Relaxed surfaces of Ag2Ga3Mg2NaS8 (P2)

Miller indices refer to the conventional cell with roughly a = 5.8 Å, b = 10.5 Å, c = 5.8 Å, beta = 90.1°. A slab's termination, or an adsorbate's site, needn't be the most stable one. Unless it was free, the lattice is the bulk crystal's, which may come from another functional.

A (101) slab (6 Ag, 9 Ga, 6 Mg, 3 Na and 24 S atoms), relaxed in r2SCAN with the first 16 atoms held:
48
Lattice="8.2468 0 0 0 10.4252 0 0 0 25.5041" pbc="T T F"
S 2.107 9.177 11.537
S 6.103 3.846 11.569
Ga 4.011 0.011 11.764
Mg 4.011 5.155 11.764
Mg 8.134 5.172 11.764
Ag 8.134 10.391 11.764
S 1.919 3.846 11.959
S 5.915 9.177 11.991
S 3.823 1.261 13.688
Ga 1.921 2.53 13.828
Ag 6.044 2.597 13.828
S 4.209 6.478 13.848
S 7.88 6.478 13.807
Ga 6.044 7.827 13.828
Na 1.921 7.87 13.828
S 0.019 1.261 13.967
S 6.419 9.293 7.075
S 1.918 3.739 7.233
S 6.061 3.786 7.809
S 1.875 9.123 7.774
Ag 4.254 10.084 7.906
Mg 3.857 4.755 8.011
Mg 0.022 4.8 8.089
Ga 8.118 10.145 8.074
Na 6.055 7.987 9.493
S 8.062 1.344 9.634
Ag 2.035 2.83 9.566
Ga 6.076 2.522 9.695
S 3.834 6.494 9.683
Ga 2.002 7.848 9.668
S 0.101 6.567 9.77
S 4.161 1.287 9.863
S 1.911 3.899 15.664
S 6.19 9.159 15.677
Ga 8.122 10.361 15.845
Mg 8.029 5.179 15.926
Mg 3.954 5.252 15.972
Ag 4.097 0.221 16.052
S 5.965 3.842 16.079
S 1.85 9.245 16.146
Ag 2.145 2.106 17.41
Ga 5.96 2.074 17.435
Ga 1.754 7.438 17.49
S 7.941 1.1 17.802
S 3.71 6.622 17.947
S 8.121 6.491 17.967
Na 5.93 8.251 18.244
S 4.226 1.207 18.406

A (10-1) slab (6 Ag, 9 Ga, 6 Mg, 3 Na and 24 S atoms), relaxed in r2SCAN with the first 16 atoms held:
48
Lattice="8.2548 0 0 0 10.4252 0 0 0 25.5093" pbc="T T F"
S 8.11 9.177 11.533
Ga 2.148 2.53 11.688
Ag 6.275 2.597 11.688
S 0.28 3.846 11.715
S 4.016 3.846 11.661
Ga 6.275 7.827 11.688
Na 2.148 7.87 11.688
S 4.441 9.177 11.843
S 6.321 6.478 13.523
S 2.313 1.261 13.588
Ga 4.24 0.011 13.749
Mg 0.112 5.172 13.749
Mg 4.24 5.155 13.749
Ag 0.112 10.391 13.749
S 6.166 1.261 13.911
S 2.159 6.478 13.976
S 4.022 9.053 7.13
Na 6.302 7.617 7.34
S 4.442 3.865 7.545
S 8.17 3.98 7.547
S 0.268 9.299 7.691
Ga 2.236 8.309 8.04
Ag 2.167 2.943 8.068
Ga 6.341 2.924 8.117
S 2.148 6.492 9.356
Ag 4.136 10.062 9.402
S 6.298 1.18 9.506
Ga 0.019 0.01 9.632
Mg 4.201 5.174 9.589
Mg 0.067 5.218 9.652
S 6.232 6.508 9.835
S 2.008 1.16 9.864
S 4.086 9.139 15.639
S 8.227 3.774 15.712
Ga 6.288 2.552 15.806
S 4.384 3.815 15.827
Ga 2.25 7.798 15.846
S 0.359 9.112 15.937
Ag 2.196 2.345 15.966
Na 6.325 7.767 16.068
Ga 0.312 0.449 17.328
Ag 4.031 0.468 17.432
Mg 0.117 5.354 17.575
S 6.491 1.284 17.684
Mg 4.417 5.404 17.655
S 2.269 6.535 17.741
S 1.961 1.414 18.348
S 6.415 6.323 18.354

A (021) slab (6 Ag, 9 Ga, 6 Mg, 3 Na and 24 S atoms), relaxed in r2SCAN with the first 16 atoms held:
48
Lattice="5.7943 0 0 -0.0115 15.7065 0 0 0 24.9279" pbc="T T F"
S 1.396 14.313 11.309
S 1.667 2.277 11.406
Ga 2.903 4.206 11.391
Mg 2.9 8.145 11.405
Ga 2.906 0.337 11.456
S 1.571 6.059 11.506
S 1.276 10.011 11.517
Na 2.897 12.144 11.486
S 4.235 4.1 13.245
S 4.524 8.034 13.271
S 4.144 0.057 13.376
Ag 0.009 2.054 13.39
Mg 0.006 5.96 13.367
Ga 0.003 9.918 13.403
Ag 0 13.817 13.372
S 4.398 11.71 13.619
S 1.193 3.132 7.111
S 1.543 6.71 7.278
Na 2.75 0.945 7.49
S 1.171 14.42 7.501
S 1.516 10.405 7.554
Ga 2.317 4.704 8.032
Ga 2.548 8.525 8.029
Mg 2.564 12.595 8.039
Ag 0.219 2.398 9.296
S 4.065 4.426 9.407
S 4.284 8.399 9.364
S 4.547 12.462 9.372
Ga 0.042 14.425 9.446
Ag 0.077 6.282 9.456
Mg 5.761 10.384 9.516
S 4.361 0.447 9.637
S 1.518 9.79 15.099
Mg 2.841 3.807 15.283
S 1.658 13.58 15.277
S 1.61 1.706 15.353
S 1.399 5.767 15.387
Ga 2.914 11.606 15.42
Ga 2.917 15.475 15.361
Mg 5.466 1.721 16.726
Ag 5.396 13.267 16.706
Ag 5.463 9.636 16.797
Ga 5.549 5.686 16.9
Na 2.485 8.025 17.093
S 4.376 3.819 17.194
S 4.207 15.502 17.167
S 3.88 11.408 17.392
S 5.121 7.454 18.013

A (120) slab (6 Ag, 9 Ga, 6 Mg, 3 Na and 24 S atoms), relaxed in r2SCAN with the first 16 atoms held:
48
Lattice="5.8738 0 0 0.0113 15.5879 0 0 0 24.7909" pbc="T T F"
S 4.431 6.538 11.285
Mg 0.006 0.848 11.428
Ga 0.008 4.77 11.401
Ag 0.011 8.638 11.432
S 4.571 2.9 11.49
S 4.146 10.489 11.465
Na 0.014 12.478 11.496
S 4.274 14.615 11.546
S 1.622 0.923 13.251
S 1.32 4.879 13.27
Mg 2.945 3.014 13.352
Ag 2.948 6.878 13.389
Ga 2.951 10.762 13.403
Ga 2.954 14.661 13.401
S 1.466 9.006 13.506
S 1.756 12.718 13.47
S 4.542 2.306 7.126
S 3.814 6.218 7.419
Na 5.844 7.945 7.479
S 4.496 14.234 7.621
S 4.347 10.24 7.676
Ga 5.497 0.601 7.978
Mg 5.625 12.159 8.003
Ag 5.415 4.451 8.07
Ag 3.132 2.708 9.192
S 1.362 0.636 9.403
Ga 2.983 6.485 9.411
Ga 3.003 10.256 9.443
S 1.68 12.178 9.393
Mg 2.895 14.283 9.466
S 1.697 8.409 9.576
S 1.47 4.676 9.662
S 4.421 10.904 15.208
Mg 5.876 5.183 15.271
S 4.616 7.218 15.336
Ga 0.034 9.16 15.327
S 4.217 14.78 15.33
S 4.329 3.272 15.383
Na 0.101 1.151 15.515
Ag 0.241 12.86 15.548
Mg 2.574 7.333 16.565
Ga 2.668 3.311 16.812
Ag 2.431 11.268 16.819
Ga 2.639 14.988 16.87
S 1.551 5.155 17.232
S 1.186 9.123 17.258
S 1.882 1.424 17.649
S 1.482 13.397 17.722
